Relaxed structures from a DFT study of an O vacancy in amorphous InGaZnO4 of low density (5.24 g/cm³)

They can include metastable forms and reference structures, such as a clean host or a free molecule. Learned potentials proposed many of the starting structures, and made any amorphous part.

A periodic cell (Ga24In24O95Zn24, charge +2), relaxed in r2SCAN:
167
Lattice="13.4899 0 0 0 13.4899 0 0 0 13.4899" pbc="T T T"
O 5.895 7.77 0.03
O 11.786 0.222 0.1
O 11.808 8.383 0.093
O 5.491 0.848 0.426
O 10.121 11.225 0.418
In 7.519 1.567 0.479
O 9.039 3.051 0.665
Zn 8.186 12.105 0.67
O 7.125 10.539 0.829
O 2.936 2.165 0.938
Ga 7.492 7.424 0.908
Zn 1.025 6.766 1.113
O 7.768 5.656 1.165
O 0.742 8.788 1.347
O 6.219 3.24 1.395
O 8.75 0.226 1.468
O 10.928 4.735 1.494
O 2.888 6.543 1.458
In 3.808 0.271 1.561
O 0.373 3.978 1.705
Zn 10.635 0.446 1.903
Ga 12.454 8.311 1.854
O 3.478 10.385 1.853
Zn 2.613 8.684 2.056
Ga 10.526 10.935 2.243
Ga 9.807 3.477 2.301
Ga 12.461 4.991 2.447
Ga 7.3 9.97 2.536
In 1.673 2.527 2.562
O 13.049 6.711 2.59
O 7.271 8.062 2.642
In 6.813 4.613 2.771
O 11.445 9.442 2.83
O 10.895 2.108 2.863
O 11.251 12.414 2.995
O 2.508 0.671 3.136
O 8.987 10.33 3.098
O 4.716 12.778 3.323
In 3.437 5.791 3.389
Ga 4.28 10.978 3.41
O 8.554 3.92 3.535
O 5.546 5.973 3.626
O 3.666 7.895 3.602
O 5.8 9.916 3.591
O 2.754 3.902 3.699
Ga 5.619 7.958 3.654
Zn 9.778 8.742 3.898
O 0.297 1.905 3.97
O 12.087 4.366 4.137
Ga 12.077 2.493 4.224
Ga 3.726 0.424 4.47
O 10.273 7.06 4.471
Zn 11.981 12.054 4.687
O 3.255 10.524 4.846
O 4.385 1.976 5.306
Zn 8.619 3.916 5.402
In 11.769 6.013 5.445
Zn 3.439 8.738 5.419
Ga 3.189 3.382 5.458
O 5.538 7.961 5.552
O 0.164 12.368 5.588
O 8.601 9.156 5.738
O 11.919 1.517 5.75
O 3.569 5.214 5.807
In 0.543 0.952 5.865
Zn 2.086 11.6 5.93
O 6.666 4.169 6.002
O 2.967 13.321 6.035
O 10.005 5.06 6.243
Zn 9.234 6.923 6.18
O 11.345 10.875 6.153
In 5.569 5.889 6.318
O 1.789 2.782 6.528
Ga 6.991 8.674 6.521
Zn 1.83 5.898 6.703
O 13.386 5.973 6.668
O 2.456 7.776 6.676
Ga 10.143 9.619 6.743
O 8.98 2.62 6.787
Zn 4.394 0.8 7.038
Zn 10.628 1.654 7.106
O 7.482 6.903 7.051
Zn 13.071 11.126 7.126
O 10.727 7.919 7.151
O 1.401 10.521 7.37
O 6.27 0.768 7.522
In 7.02 2.766 7.547
Ga 9.906 4.312 7.932
Ga 1.633 8.821 7.93
O 6.367 9.638 7.916
O 0.64 0.764 7.971
Ga 1.82 2.129 8.293
O 10.854 0.172 8.354
Zn 12.794 6.486 8.448
O 9.637 10.214 8.439
O 5.211 6.463 8.46
O 3.555 1.61 8.567
O 2.248 5.565 8.596
Zn 10.476 11.867 8.568
O 10.979 3.008 8.707
O 8.184 4.45 8.693
O 0.04 8.346 8.712
O 10.883 5.74 8.794
Zn 10.358 7.619 9.04
O 12.462 11.474 8.992
Zn 12.802 0.003 9.077
Ga 6.944 0.116 9.102
Zn 4.957 9.097 9.125
In 7.189 6.267 9.182
Ga 3.567 6.636 9.229
O 3.099 8.548 9.285
O 5.932 3.166 9.368
In 7.859 9.751 9.484
O 7.707 12.006 9.539
O 8.222 1.402 9.573
O 8.58 7.672 9.806
Ga 4.72 1.931 9.94
O 1.463 2.908 9.923
In 10.3 1.365 10.058
In 12.693 9.759 10.139
Zn 11.336 4.452 10.212
O 5.505 0.275 10.283
O 13.045 5.614 10.309
In 7.792 3.292 10.513
In 1.5 4.975 10.47
O 6.213 8.824 10.514
O 12.259 0.934 10.688
O 11.11 8.434 10.73
O 3.061 6.418 11.044
O 9.871 3.158 11.184
O 7.535 5.417 11.239
Zn 2.21 8.3 11.163
Ga 8.409 12.2 11.229
O 10.085 12.892 11.239
O 0.359 8.569 11.484
O 8.512 10.347 11.542
O 3.846 2.045 11.573
Ga 2.04 2.275 11.581
Zn 8.963 6.772 11.573
O 10.619 5.774 11.876
In 12.357 7.016 11.866
O 12.02 10.764 12.044
O 5.138 10.967 12.16
In 5.332 13.039 12.226
O 6.796 2.732 12.292
O 1.785 3.94 12.337
O 0.979 1.05 12.43
Ga 12.63 1.356 12.393
In 10.242 9.426 12.548
In 6.605 9.502 12.459
O 7.456 13.044 12.529
O 1.442 10.999 12.632
Ga 11.162 12.287 12.622
O 12.393 3.149 12.74
Zn 1.52 12.806 12.678
O 3.125 8.576 12.836
In 10.467 4.043 13.009
In 6.881 4.67 13.096
O 4.827 4.887 13.051
In 4.051 6.756 13.087
O 8.622 8.074 13.067
Zn 0.112 9.706 13.109
O 0.05 5.956 13.206
In 3.419 10.592 13.266
O 3.398 12.774 13.275
In 4.596 2.851 13.445
Ga 0.31 4.166 13.371

A periodic cell (Ga24In24O95Zn24, charge +2), relaxed in HSE06:
167
Lattice="13.4899 0 0 0 13.4899 0 0 0 13.4899" pbc="T T T"
O 11.784 0.21 0.089
O 11.815 8.394 0.092
O 5.486 0.869 0.416
O 10.117 11.227 0.418
In 7.507 1.596 0.493
O 9.056 3.035 0.677
Zn 8.17 12.111 0.677
O 7.131 10.524 0.837
Ga 7.493 7.428 0.875
O 2.941 2.18 0.959
O 7.753 5.654 1.099
Zn 1.022 6.77 1.098
O 6.205 3.247 1.381
O 2.888 6.545 1.436
O 0.744 8.785 1.353
O 8.715 0.239 1.477
O 10.931 4.718 1.496
In 3.823 0.295 1.575
O 0.381 3.969 1.695
Ga 12.458 8.309 1.85
Zn 10.604 0.437 1.92
O 3.491 10.367 1.854
Zn 2.597 8.692 2.088
Ga 10.518 10.925 2.237
Ga 9.806 3.475 2.309
Ga 12.47 4.988 2.427
Ga 7.301 9.946 2.538
In 1.679 2.533 2.58
O 13.046 6.707 2.573
O 7.248 8.044 2.608
In 6.834 4.627 2.713
O 11.455 9.446 2.82
O 10.871 2.1 2.883
O 11.24 12.399 2.995
O 8.988 10.306 3.09
O 2.551 0.704 3.157
In 3.453 5.77 3.335
O 4.721 12.766 3.305
Ga 4.291 10.969 3.406
O 8.549 3.951 3.527
O 5.54 5.956 3.546
O 3.665 7.859 3.596
Ga 5.616 7.931 3.645
O 5.801 9.891 3.589
O 2.746 3.916 3.712
Zn 9.821 8.749 3.921
O 0.288 1.88 3.954
O 12.108 4.357 4.116
Ga 12.078 2.49 4.209
Ga 3.766 0.416 4.481
O 10.323 7.072 4.506
Zn 11.998 12.018 4.675
O 3.235 10.499 4.811
O 4.404 1.971 5.316
Zn 8.589 3.926 5.404
In 11.778 5.965 5.434
Zn 3.418 8.716 5.391
Ga 3.213 3.373 5.458
O 5.562 7.914 5.538
O 0.172 12.387 5.588
O 8.614 9.148 5.75
O 11.919 1.567 5.761
O 3.588 5.192 5.829
In 0.497 0.969 5.871
Zn 2.104 11.595 5.931
O 6.655 4.175 6.041
O 3.081 13.252 6.04
O 11.365 10.84 6.134
O 10.007 5.054 6.242
Zn 9.274 6.939 6.212
In 5.559 5.878 6.357
O 1.807 2.741 6.508
Ga 6.999 8.653 6.514
Zn 1.833 5.9 6.705
O 13.376 5.964 6.662
O 2.43 7.781 6.661
O 8.961 2.616 6.778
Ga 10.137 9.64 6.77
Zn 4.426 0.767 7.057
Zn 10.607 1.651 7.105
O 7.493 6.895 7.059
Zn 13.073 11.124 7.128
O 10.716 7.953 7.203
O 1.404 10.52 7.368
O 6.298 0.766 7.546
In 7.021 2.759 7.552
Ga 9.904 4.314 7.931
Ga 1.629 8.822 7.925
O 6.371 9.63 7.893
O 0.647 0.756 7.963
Ga 1.84 2.11 8.277
O 10.857 0.184 8.365
Zn 12.776 6.503 8.435
O 9.606 10.253 8.445
O 5.224 6.439 8.482
O 3.568 1.596 8.572
O 2.26 5.578 8.597
Zn 10.479 11.883 8.647
O 10.966 3.016 8.707
O 8.19 4.438 8.697
O 0.043 8.358 8.716
O 10.867 5.747 8.796
O 12.463 11.464 9.002
Zn 12.804 0.013 9.083
Ga 6.947 0.124 9.133
Zn 10.328 7.621 9.07
Zn 4.948 9.152 9.114
In 7.208 6.249 9.165
Ga 3.577 6.641 9.237
O 3.105 8.546 9.267
O 5.949 3.143 9.372
In 7.842 9.768 9.481
O 8.234 1.392 9.61
O 7.686 12.008 9.565
O 8.543 7.682 9.817
Ga 4.721 1.931 9.948
O 1.479 2.918 9.889
In 10.306 1.382 10.058
In 12.685 9.749 10.143
Zn 11.325 4.47 10.216
O 5.502 0.281 10.31
O 13.046 5.63 10.307
In 1.49 4.98 10.444
In 7.802 3.285 10.515
O 6.194 8.925 10.511
O 12.246 0.94 10.694
O 11.11 8.432 10.744
O 3.051 6.42 11.039
O 9.87 3.161 11.189
O 7.529 5.415 11.216
Zn 2.207 8.304 11.153
Ga 8.406 12.191 11.243
O 10.085 12.87 11.222
O 0.353 8.573 11.481
O 3.836 2.081 11.569
Ga 2.029 2.289 11.552
Zn 8.958 6.767 11.579
O 8.51 10.343 11.554
O 10.622 5.765 11.884
In 12.353 7.016 11.872
O 12.005 10.759 12.039
O 5.121 10.988 12.209
In 5.334 13.042 12.245
O 6.812 2.752 12.294
O 1.747 3.947 12.302
O 0.976 1.059 12.398
Ga 12.627 1.354 12.398
In 6.589 9.534 12.458
O 7.45 13.034 12.534
In 10.242 9.427 12.552
Ga 11.154 12.281 12.617
O 1.439 11.018 12.667
Zn 1.542 12.829 12.706
O 12.378 3.139 12.758
O 3.144 8.593 12.807
In 10.457 4.037 13.014
In 6.831 4.694 13.046
O 4.793 4.895 13.052
In 4.046 6.775 13.075
O 8.658 8.065 13.073
Zn 0.11 9.713 13.105
O 0.025 5.95 13.214
In 3.401 10.599 13.285
O 3.404 12.784 13.312
In 4.58 2.859 13.446
Ga 0.297 4.162 13.363
O 5.914 7.762 13.456

A periodic cell (Ga24In24O95Zn24, charge +2), relaxed in r2SCAN:
167
Lattice="13.4899 0 0 0 13.4899 0 0 0 13.4899" pbc="T T T"
In 4.953 2.879 0.015
O 10.221 11.22 0.188
O 5.704 0.782 0.424
O 9.435 2.791 0.556
O 3.033 2.237 0.801
Ga 7.823 7.463 0.814
Zn 8.316 12.186 0.777
O 7.859 5.594 0.938
In 7.608 1.84 0.985
In 3.941 0.309 1.516
O 8.887 0.328 1.541
O 0.619 9.184 1.51
O 0.711 4.055 1.691
O 10.741 4.971 1.717
O 2.445 6.604 1.747
Zn 10.836 0.46 1.822
O 6.113 3.074 1.795
Zn 0.605 6.03 1.819
Ga 12.435 8.489 1.777
O 3.296 10.38 1.929
Ga 10.432 10.962 2.047
Ga 10.08 3.32 2.201
Zn 2.313 8.698 2.274
O 8.588 10.967 2.294
O 7.476 8.071 2.505
O 11.04 9.341 2.631
O 11.355 2.125 2.716
In 1.919 2.753 2.718
In 7.001 4.724 2.673
O 12.73 6.949 2.731
O 11.363 12.303 2.847
O 5.435 6.152 2.896
O 2.593 0.816 3.019
O 8.574 3.284 3.211
Ga 11.379 5.804 3.207
O 5.84 9.885 3.241
Ga 5.64 7.953 3.295
Ga 7.69 9.774 3.273
Ga 4.336 10.96 3.318
O 4.695 12.772 3.265
In 3.472 5.915 3.522
O 3.631 8.041 3.615
O 3.281 3.889 3.846
O 0.532 2.274 4.219
Ga 12.231 2.741 4.223
Ga 3.711 0.418 4.413
O 12.01 4.564 4.416
O 10.49 6.915 4.487
Zn 10.409 8.875 4.459
Zn 12.064 11.738 4.509
O 7.42 5.191 4.687
O 8.42 9.292 4.906
O 3.524 10.64 4.923
Zn 8.607 3.496 5.079
O 5.792 7.978 5.226
O 4.615 1.698 5.335
Zn 8.845 6.336 5.362
Zn 3.903 8.831 5.402
O 11.335 10.236 5.468
O 11.864 1.551 5.593
Ga 3.933 3.447 5.588
O 0.096 12.256 5.575
In 0.452 0.833 5.701
O 3.756 5.727 5.744
Zn 2.244 11.607 5.893
O 2.703 13.482 5.924
In 5.959 5.909 6.025
O 9.828 4.762 6.104
Ga 7.246 8.72 6.238
In 11.553 5.92 6.275
O 5.521 3.9 6.49
O 2.391 3.098 6.633
O 8.691 2.494 6.71
Zn 10.436 1.427 6.837
O 13.463 5.817 6.85
O 7.756 7.002 6.853
Zn 4.362 0.684 7.053
Zn 1.241 4.514 7.101
O 3.168 8.291 7.068
Ga 11.094 9.677 7.196
O 11.324 7.868 7.284
Zn 13.418 11.616 7.407
Ga 3.474 6.485 7.453
In 6.77 2.702 7.648
O 1.734 11.005 7.62
O 6.19 0.649 7.665
O 6.526 9.533 7.694
O 0.495 1.002 7.771
Ga 9.654 4.035 7.814
O 9.409 10.122 7.858
O 5.257 6.609 8.046
Ga 1.979 2.036 8.139
O 10.311 0.082 8.176
Zn 9.611 11.926 8.236
Ga 2.165 9.363 8.25
O 10.946 2.738 8.398
O 2.146 5.768 8.427
O 12.08 10.761 8.397
O 10.743 5.455 8.486
Zn 0.162 6.781 8.497
O 7.952 4.365 8.573
Zn 5.01 8.682 8.646
O 3.491 1.274 8.727
O 0.565 8.613 8.729
Zn 12.797 2.165 8.896
In 7.158 6.347 9.034
Zn 10.563 7.344 8.985
O 0.976 3.298 9.065
Ga 6.927 0.08 9.238
In 7.954 9.533 9.317
O 7.833 11.98 9.448
O 5.806 3.024 9.559
O 8.768 7.551 9.62
O 3.387 9.166 9.623
O 8.094 1.439 9.747
In 10.179 1.279 9.964
Ga 4.643 1.741 10.093
O 6.279 8.362 10.142
In 12.812 9.699 10.079
Zn 11.266 4.679 10.156
O 13.098 5.73 10.184
In 1.553 4.879 10.333
O 5.515 0.124 10.458
O 12.196 1.36 10.573
In 7.679 3.366 10.622
O 11.315 8.298 10.599
O 9.853 3.339 10.957
O 7.483 5.55 11.049
Zn 2.354 8.244 10.975
O 8.886 10.165 11.111
O 2.673 6.328 11.224
Ga 8.536 11.95 11.194
O 10.054 12.975 11.229
Zn 9.011 6.823 11.455
O 0.519 8.586 11.49
O 3.89 2.11 11.712
O 10.739 5.834 11.802
O 12.129 10.828 11.798
In 12.584 7.013 11.886
In 5.461 8.773 11.951
O 1.512 3.778 12.165
Ga 12.583 1.498 12.336
In 10.392 9.396 12.355
O 5.148 10.73 12.448
In 5.455 12.803 12.358
O 0.917 1.015 12.484
Ga 11.238 12.303 12.473
Ga 2.299 2.198 12.566
O 6.868 3.198 12.585
O 1.473 10.991 12.563
O 7.492 12.438 12.588
O 3.474 8.45 12.733
Zn 1.493 12.784 12.665
O 12.251 3.224 12.92
In 10.311 4.178 12.913
In 6.456 5.372 12.854
O 9.037 7.948 13.046
Zn 0.149 9.717 13.084
In 3.016 6.362 13.234
O 4.498 4.919 13.291
O 0.285 6.024 13.314
O 6.227 7.461 13.311
O 3.44 12.767 13.283
Ga 0.214 4.196 13.416
In 3.301 10.527 13.382
O 11.854 0.221 13.459
O 11.967 8.478 13.462

A periodic cell (Ga24In24O95Zn24, charge +2), relaxed in HSE06:
167
Lattice="13.4899 0 0 0 13.4899 0 0 0 13.4899" pbc="T T T"
O 10.217 11.213 0.192
O 5.718 0.788 0.419
O 9.407 2.839 0.564
O 3.052 2.247 0.78
Ga 7.799 7.47 0.801
Zn 8.319 12.202 0.779
In 7.612 1.857 1.016
O 7.83 5.612 0.952
In 3.961 0.333 1.507
O 8.889 0.348 1.529
O 0.597 9.188 1.519
O 0.735 4.047 1.681
O 2.46 6.602 1.724
Zn 10.841 0.467 1.841
O 6.109 3.086 1.773
O 10.727 4.998 1.775
Zn 0.611 6.036 1.774
Ga 12.42 8.48 1.779
O 3.303 10.371 1.929
Ga 10.425 10.96 2.051
Ga 10.061 3.355 2.205
Zn 2.292 8.712 2.287
O 8.583 10.976 2.3
O 7.439 8.104 2.475
O 11.038 9.346 2.638
O 11.324 2.147 2.725
In 1.922 2.765 2.726
In 6.98 4.73 2.666
O 12.753 6.953 2.738
O 5.421 6.163 2.898
O 11.354 12.297 2.854
O 2.631 0.854 3.002
O 8.541 3.275 3.195
Ga 11.418 5.806 3.24
Ga 5.63 7.962 3.304
Ga 7.675 9.787 3.27
O 5.828 9.893 3.264
Ga 4.327 10.965 3.32
O 4.682 12.775 3.253
In 3.469 5.926 3.525
O 3.614 8.034 3.62
O 3.26 3.915 3.861
O 0.525 2.235 4.199
Ga 12.233 2.741 4.218
Ga 3.72 0.431 4.405
O 12.044 4.56 4.442
O 10.515 6.911 4.52
Zn 10.41 8.872 4.464
Zn 12.061 11.724 4.518
O 7.408 5.2 4.669
O 8.407 9.285 4.893
O 3.505 10.631 4.911
Zn 8.579 3.494 5.064
O 5.788 7.976 5.226
O 4.614 1.706 5.336
Zn 8.849 6.316 5.354
Zn 3.889 8.827 5.405
O 11.331 10.23 5.484
O 11.856 1.544 5.578
Ga 3.937 3.451 5.589
O 0.089 12.26 5.591
In 0.422 0.826 5.698
O 3.771 5.75 5.756
Zn 2.255 11.614 5.902
O 2.721 13.479 5.907
In 5.96 5.914 6.018
O 9.836 4.746 6.091
Ga 7.242 8.714 6.231
In 11.553 5.915 6.294
O 5.532 3.907 6.473
O 2.407 3.129 6.642
O 8.671 2.489 6.694
Zn 10.422 1.42 6.822
O 7.749 6.993 6.835
O 13.458 5.828 6.863
Zn 4.359 0.667 7.052
Zn 1.252 4.539 7.141
O 3.194 8.3 7.096
Ga 11.1 9.677 7.212
O 11.338 7.87 7.303
Zn 13.44 11.6 7.425
Ga 3.493 6.492 7.47
In 6.758 2.698 7.629
O 1.757 11.006 7.631
O 6.189 0.651 7.671
O 0.51 1.031 7.749
O 6.544 9.527 7.691
Ga 9.649 4.016 7.795
O 9.415 10.118 7.866
Ga 1.987 2.061 8.13
O 5.277 6.602 8.059
O 10.299 0.074 8.16
Zn 9.554 11.934 8.223
Ga 2.183 9.371 8.274
O 10.944 2.73 8.382
O 12.104 10.736 8.408
O 10.725 5.448 8.466
O 2.167 5.787 8.458
Zn 0.167 6.804 8.497
O 7.952 4.347 8.56
O 3.485 1.281 8.72
Zn 5.022 8.691 8.663
O 0.586 8.627 8.761
Zn 12.807 2.162 8.893
In 7.172 6.321 9.013
Zn 10.548 7.34 8.981
O 0.984 3.319 9.062
Ga 6.918 0.088 9.247
In 7.964 9.521 9.312
O 5.819 2.994 9.542
O 7.824 11.989 9.45
O 8.75 7.538 9.607
O 3.39 9.162 9.648
O 8.102 1.418 9.769
In 10.184 1.262 9.943
Ga 4.637 1.736 10.086
Zn 11.262 4.692 10.133
In 12.798 9.679 10.096
O 13.09 5.745 10.182
O 6.292 8.408 10.154
In 1.532 4.897 10.356
O 5.506 0.122 10.467
O 12.192 1.355 10.561
In 7.68 3.346 10.605
O 11.299 8.287 10.611
O 9.852 3.317 10.927
O 7.484 5.532 11.022
Zn 2.34 8.241 11
O 8.904 10.168 11.091
Ga 8.542 11.948 11.187
O 10.057 12.97 11.228
O 2.621 6.326 11.302
Zn 9.007 6.813 11.449
O 0.494 8.575 11.505
O 3.887 2.137 11.695
O 10.719 5.802 11.794
O 12.123 10.818 11.799
In 12.553 7.01 11.894
In 5.49 8.807 11.954
O 1.466 3.757 12.15
Ga 12.605 1.459 12.319
In 10.38 9.393 12.361
In 5.473 12.805 12.363
O 0.941 1 12.454
O 5.162 10.742 12.48
Ga 11.232 12.288 12.472
Ga 2.3 2.208 12.559
O 6.874 3.198 12.562
O 1.5 10.978 12.581
O 7.495 12.413 12.581
O 3.515 8.468 12.73
Zn 1.538 12.775 12.653
In 6.498 5.354 12.836
O 12.246 3.163 12.939
In 10.336 4.112 12.857
O 9.008 7.957 13.03
Zn 0.148 9.719 13.091
O 4.548 4.915 13.268
O 0.124 5.976 13.336
In 3.159 6.408 13.259
O 6.22 7.444 13.272
O 3.468 12.77 13.295
O 11.873 0.195 13.447
Ga 0.191 4.167 13.421
In 3.321 10.533 13.395
In 4.967 2.875 13.477
O 11.943 8.484 13.47

A periodic cell (Ga24In24O95Zn24, charge +2), relaxed in r2SCAN:
167
Lattice="13.4899 0 0 0 13.4899 0 0 0 13.4899" pbc="T T T"
Ga 0.1 4.174 0.001
In 4.834 2.848 0.081
O 5.903 7.81 0.146
O 11.712 8.363 0.06
O 10.122 11.249 0.391
O 9.223 3.037 0.467
O 5.567 0.805 0.562
In 7.62 1.673 0.637
Zn 8.236 12.201 0.617
O 2.939 2.189 0.784
O 7.177 10.634 0.767
Ga 7.544 7.477 0.964
O 7.963 5.729 1.161
O 0.596 9.16 1.406
In 3.779 0.199 1.54
O 8.873 0.267 1.476
O 6.409 3.326 1.504
O 10.914 4.927 1.519
O 2.666 6.564 1.53
Zn 0.784 6.16 1.559
O 0.616 4.112 1.746
Ga 12.435 8.454 1.775
O 3.303 10.461 1.797
Zn 10.792 0.46 1.877
Zn 2.455 8.652 1.859
Ga 10.043 3.416 2.066
Ga 10.411 10.969 2.265
Ga 7.33 10.112 2.485
O 11.284 2.165 2.613
In 1.821 2.752 2.695
O 12.857 6.892 2.666
O 7.639 8.218 2.669
O 11.144 9.341 2.734
In 7.081 4.776 2.885
O 5.559 6.257 2.899
O 2.437 0.78 3.003
Ga 11.435 5.773 3.021
O 11.329 12.373 2.96
O 8.89 10.612 3.235
O 8.75 3.538 3.333
In 3.54 5.866 3.35
Ga 4.16 10.905 3.348
O 4.53 12.731 3.334
O 5.745 9.909 3.368
O 3.632 8.03 3.527
Ga 5.6 8.02 3.53
O 3.322 3.821 3.649
Zn 9.523 8.573 3.668
Ga 12.173 2.697 4.147
O 0.469 2.258 4.235
O 10.397 6.825 4.274
Ga 3.552 0.434 4.421
O 11.876 4.521 4.352
Zn 11.908 11.913 4.679
O 7.425 5.304 4.919
O 3.259 10.522 4.876
Zn 8.776 3.788 5.177
O 4.383 1.772 5.328
Zn 3.297 8.657 5.332
O 5.714 7.947 5.404
O 11.772 1.461 5.486
Ga 3.785 3.56 5.545
O 3.698 5.596 5.52
O 8.759 8.74 5.627
O 0.047 12.27 5.616
Zn 8.823 6.513 5.679
In 0.405 0.841 5.762
In 11.742 6.028 5.939
Zn 2.063 11.606 5.855
O 2.555 13.482 5.945
In 5.717 5.903 6.237
O 11.37 10.71 6.204
O 5.446 3.873 6.525
O 9.956 5.044 6.489
Ga 7.069 8.586 6.493
Ga 10.261 9.292 6.62
O 8.745 2.569 6.691
O 2.273 3.532 6.677
Zn 2.033 5.705 6.736
Zn 10.487 1.458 6.845
O 0.044 5.942 6.833
O 2.503 7.822 6.776
Zn 4.116 0.819 7.067
O 7.452 6.853 7.173
O 10.995 7.692 7.205
Zn 13.172 10.93 7.152
O 1.573 10.687 7.446
O 5.999 0.625 7.541
In 6.709 2.63 7.576
O 0.337 1.301 7.821
Ga 9.54 3.918 7.861
O 6.49 9.604 7.861
Ga 1.882 8.995 8.02
Ga 1.809 2.528 8.135
O 10.741 0.074 8.2
Zn 10.577 11.684 8.228
O 9.707 9.989 8.297
O 10.905 2.854 8.443
O 5.184 6.679 8.63
Zn 0.006 6.75 8.561
O 3.27 1.538 8.67
O 7.972 4.34 8.688
O 0.167 8.696 8.666
O 2.114 5.836 8.751
Zn 12.752 0.013 8.879
O 12.507 11.551 8.946
Zn 10.493 7.932 9.047
Zn 5.104 8.892 9.06
Ga 6.764 13.484 9.08
Zn 12.65 2.873 9.17
In 7.162 6.286 9.258
O 8.043 1.342 9.377
Ga 3.545 6.7 9.419
O 3.176 8.638 9.444
O 5.75 3.031 9.475
O 0.929 3.312 9.536
In 7.93 9.709 9.455
O 7.692 11.957 9.491
O 8.727 7.591 9.746
In 10.098 1.216 9.95
Ga 4.498 1.825 10.011
O 13.051 5.93 10.232
In 12.841 9.895 10.241
O 5.372 0.194 10.315
O 12.233 1.24 10.422
In 7.584 3.179 10.544
O 6.351 8.746 10.512
In 1.388 5.049 10.64
O 11.192 8.593 10.705
O 9.6 2.906 11.066
O 7.509 5.395 11.247
O 3.039 6.431 11.223
Ga 8.442 12.183 11.161
O 10.139 12.873 11.166
Zn 2.237 8.343 11.328
O 0.377 8.587 11.545
O 8.6 10.355 11.464
Zn 8.902 6.825 11.583
O 3.854 2.093 11.709
O 10.536 5.935 11.924
In 12.341 7.037 11.904
O 12.158 10.848 12.095
Ga 12.599 1.393 12.239
O 5.228 10.964 12.17
O 0.917 0.942 12.331
O 1.523 3.834 12.334
O 1.619 10.921 12.26
In 5.413 13.042 12.289
O 6.761 2.765 12.431
Zn 1.545 12.714 12.418
Ga 2.237 2.193 12.521
In 10.253 9.438 12.539
In 6.675 9.47 12.462
O 7.532 13.09 12.45
In 10.399 4.056 12.606
Ga 11.162 12.285 12.622
O 12.275 3.114 12.776
O 8.539 8.174 13.02
O 3.109 8.578 13.051
Zn 0.238 9.807 13.117
In 6.931 4.766 13.175
O 4.859 4.904 13.188
O 0.059 5.967 13.221
In 3.494 10.614 13.229
O 3.396 12.821 13.201
In 4.017 6.741 13.284
O 11.792 0.267 13.457
